Relaxed crystal structures

Au4ZrO4 (R-3m), relaxed in r2SCAN:
{"group": "R-3m", "cell": {"a": 3.35, "c": 40.13}, "sites": [["Au", "6c", 0, 0, 0.191], ["Au", "6c", 0, 0, 0.428], ["Zr", "3a", 0, 0, 0], ["O", "6c", 0, 0, 0.0701], ["O", "6c", 0, 0, 0.3553]]}

Au4ZrO4 (Immm), relaxed in r2SCAN:
{"group": "Immm", "cell": {"a": 8.901, "b": 9.688, "c": 3.329}, "sites": [["Zr", "2a", 0, 0, 0], ["O", "4f", 0.3447, 0.5, 0], ["O", "4g", 0, 0.2107, 0], ["Au", "8n", 0.1704, 0.3511, 0]]}

Au4ZrO4 (C2), relaxed in r2SCAN:
{"group": "C2", "cell": {"a": 10.725, "b": 4.058, "c": 50.693, "beta": 86.29}, "sites": [["Zr", "4c", 0.1813, 0.0018, 0.0506], ["Zr", "4c", 0.4022, 0.5, 0.0263], ["Zr", "4c", 0.2631, -0.0112, 0.1277], ["Zr", "4c", 0.4829, 0.4819, 0.1025], ["O", "4c", 0.3599, -0.0002, 0.0293], ["O", "4c", -0.011, -0.0186, 0.0619], ["O", "4c", 0.5952, 0.5045, 0.0146], ["O", "4c", 0.2238, 0.502, 0.0476], ["O", "4c", 0.4366, -0.0183, 0.1045], ["O", "4c", 0.0749, 0.8972, 0.1379], ["O", "4c", 0.6757, 0.5189, 0.0917], ["O", "4c", 0.3057, 0.4931, 0.1239], ["O", "4c", 0.1111, 0.225, 0.183], ["Au", "4c", 0.2395, -0.0777, 0.1953], ["Au", "4c", -0.0235, -0.0702, 0.1727], ["O", "4c", 0.3713, 0.558, 0.2054], ["O", "4c", 0.8498, 0.5677, 0.164], ["O", "4c", 0.8409, 0.4701, 0.2469], ["Au", "4c", -0.0214, 0.1727, 0.2356], ["Au", "4c", 0.7035, 0.1661, 0.2575], ["O", "4c", 0.1136, 0.8158, 0.226], ["O", "4c", 0.5712, 0.8085, 0.267], ["O", "4c", 0.0726, 0.605, 0.316], ["Au", "4c", 0.2237, 0.2441, 0.3174], ["Au", "4c", -0.0667, 0.3665, 0.3002], ["O", "4c", 0.8124, 0.0334, 0.2863], ["Au", "4c", 0.3276, -0.2572, 0.3486], ["Au", "4c", 0.2555, 0.2458, 0.3827], ["Au", "4c", 0.5641, 0.4115, 0.351], ["Au", "4c", -0.0027, 0.3894, 0.3865], ["Au", "4c", 0.2744, 0.7441, 0.4195], ["Au", "4c", 0.4317, 0.2517, 0.4319], ["Au", "4c", 0.1117, 0.2454, 0.4332], ["Au", "4c", 0.2558, 0.2431, 0.4785], ["Au", "4c", 0.4217, 0.7428, 0.4753], ["Au", "4c", 0.0898, 0.7431, 0.4762]]}

Au4ZrO4 (P1), relaxed in r2SCAN:
{"group": "P1", "cell": {"a": 5.526, "b": 3.869, "c": 50.842, "alpha": 88.2, "beta": 91.63, "gamma": 72.98}, "sites": [["Zr", "1a", 0.363, 0.821, 0.0506], ["Zr", "1a", 0.7824, 0.1924, 0.9484], ["Zr", "1a", 0.8095, 0.1539, 0.0171], ["Zr", "1a", 0.3377, 0.8566, 0.9821], ["Zr", "1a", 0.4186, 0.7589, 0.1202], ["Zr", "1a", 0.7353, 0.2442, 0.8804], ["Zr", "1a", 0.8366, 1.096, 0.087], ["Zr", "1a", 0.3104, 0.8999, 0.9131], ["O", "1a", 0.6432, 0.7304, 0.0173], ["O", "1a", 0.503, 0.2809, 0.9828], ["O", "1a", 1.0017, 1.2094, 0.0512], ["O", "1a", 0.1399, 0.7998, 0.9483], ["O", "1a", 0.1678, 0.7574, 0.0169], ["O", "1a", 0.9796, 0.2504, 0.9828], ["O", "1a", 0.5304, 0.2372, 0.0528], ["O", "1a", 0.6162, 0.7705, 0.9483], ["O", "1a", 0.6953, 0.6625, 0.0872], ["O", "1a", -0.0472, 0.2781, 0.9138], ["O", "1a", 0.0405, 0.9183, 0.1282], ["O", "1a", 1.0864, 0.8411, 0.8783], ["O", "1a", 0.2045, 0.7679, 0.0858], ["O", "1a", 0.4693, 0.3295, 0.9146], ["O", "1a", 0.532, 0.2171, 0.1156], ["O", "1a", 0.599, 0.8067, 0.884], ["O", "1a", 0.1966, 0.1436, 0.1755], ["O", "1a", 0.8993, 0.3106, 0.8383], ["O", "1a", 0.7257, 0.1794, 0.1976], ["O", "1a", 0.3465, 0.9376, 0.807], ["O", "1a", 0.6342, 0.7341, 0.1561], ["O", "1a", 0.4399, 0.382, 0.8489], ["O", "1a", 0.7132, 0.6046, 0.2393], ["O", "1a", 0.3902, 0.3582, 0.7648], ["O", "1a", 0.228, 0.6817, 0.2198], ["O", "1a", 0.8473, 0.946, 0.7881], ["O", "1a", 0.169, 0.1825, 0.2619], ["O", "1a", 0.8999, 0.4429, 0.7454], ["O", "1a", 0.414, 0.887, 0.7251], ["O", "1a", 0.2321, 0.5344, 0.3081], ["O", "1a", 0.7471, 0.5714, 0.3234], ["O", "1a", 0.6746, 0.1629, 0.2812], ["Au", "1a", 0.4479, 0.685, 0.1882], ["Au", "1a", 0.6299, 0.1587, 0.8184], ["Au", "1a", 0.9008, 0.9929, 0.1641], ["Au", "1a", 0.1935, 0.8638, 0.8418], ["Au", "1a", 0.9634, 0.1634, 0.2287], ["Au", "1a", 0.1123, 0.1888, 0.7768], ["Au", "1a", 0.4387, 0.4251, 0.2515], ["Au", "1a", 0.6418, 0.909, 0.7553], ["Au", "1a", 0.9482, 0.3811, 0.2925], ["Au", "1a", 0.494, 0.0579, 0.3164], ["Au", "1a", 0.2126, -0.2253, 0.3472], ["Au", "1a", 0.4784, 1.1238, 0.3783], ["Au", "1a", 0.0945, 0.8338, 0.3993], ["Au", "1a", 0.8573, 0.4412, 0.3652], ["Au", "1a", 0.3275, 0.2185, 0.4328], ["Au", "1a", 0.9381, 0.9104, 0.4507], ["Au", "1a", 0.7046, 0.5197, 0.4157], ["Au", "1a", 0.1655, 0.303, 0.4851], ["Au", "1a", 0.5495, 0.6129, 0.4677], ["Au", "1a", 0.3941, 0.697, 0.52], ["Au", "1a", 0.7775, 0.005, 0.5026], ["Au", "1a", 0.6216, 0.0914, 0.5548], ["Au", "1a", 1.008, 0.3951, 0.5372], ["Au", "1a", 0.2383, 0.7851, 0.572], ["Au", "1a", -0.1491, 0.4826, 0.5892], ["Au", "1a", 0.4639, 1.1757, 0.6073], ["Au", "1a", 0.082, 0.873, 0.6241], ["Au", "1a", 0.6987, 0.5606, 0.641], ["Au", "1a", 0.299, 0.2703, 0.6597], ["Au", "1a", 0.9141, 0.9734, 0.677], ["Au", "1a", 0.5693, 0.619, 0.6922], ["Au", "1a", 0.1303, 0.3959, 0.7101]]}

Au4ZrO4 (I-4m2), relaxed in r2SCAN:
{"group": "I-4m2", "cell": {"a": 9.28, "c": 3.219}, "sites": [["Au", "8g", 0.1579, 0.1579, 0], ["Zr", "2c", 0, 0.5, 0.25], ["O", "8i", 0.3147, 0, 0.087]]}

Au4ZrO4 (C2/c), relaxed in r2SCAN:
{"group": "C2/c", "cell": {"a": 10.208, "b": 8.885, "c": 6.668, "beta": 109.11}, "sites": [["Au", "8f", 0.147, 0.1698, 0.0666], ["Au", "8f", 0.151, 0.1724, 0.5819], ["Zr", "4e", 0, 0.477, 0.25], ["O", "8f", 0.0006, 0.3457, 0.5162], ["O", "8f", 0.2106, 0.4991, 0.8559]]}

Au4ZrO4 (P21), relaxed in r2SCAN:
{"group": "P2_1", "cell": {"a": 3.432, "b": 5.734, "c": 26.773, "beta": 93.15}, "sites": [["Au", "2a", 0.0003, -0.0029, 0.0002], ["Au", "2a", 0.0704, 0.4977, 0.1331], ["Au", "2a", 0.0773, 0, 0.1322], ["Au", "2a", 0.1176, 0.9768, 0.3893], ["Au", "2a", 0.4412, 0.7346, 0.7589], ["Au", "2a", 0.4732, 0.2465, 0.933], ["Au", "2a", 0.4738, 0.7482, 0.9334], ["Au", "2a", 0.4956, 0.7167, 0.4987], ["Zr", "2a", 0.1386, 0.2455, 0.7374], ["Zr", "2a", 0.4108, 0.4671, 0.3659], ["O", "2a", 0.0948, 0.7594, 0.6477], ["O", "2a", 0.0985, 0.2097, 0.6537], ["O", "2a", 0.2257, 0.4769, 0.7984], ["O", "2a", 0.2213, 0.0061, 0.7945], ["O", "2a", 0.3659, 0.7036, 0.4244], ["O", "2a", 0.3814, 0.2343, 0.4274], ["O", "2a", 0.3771, 0.503, 0.2844], ["O", "2a", 0.3698, 0.9504, 0.2773]]}
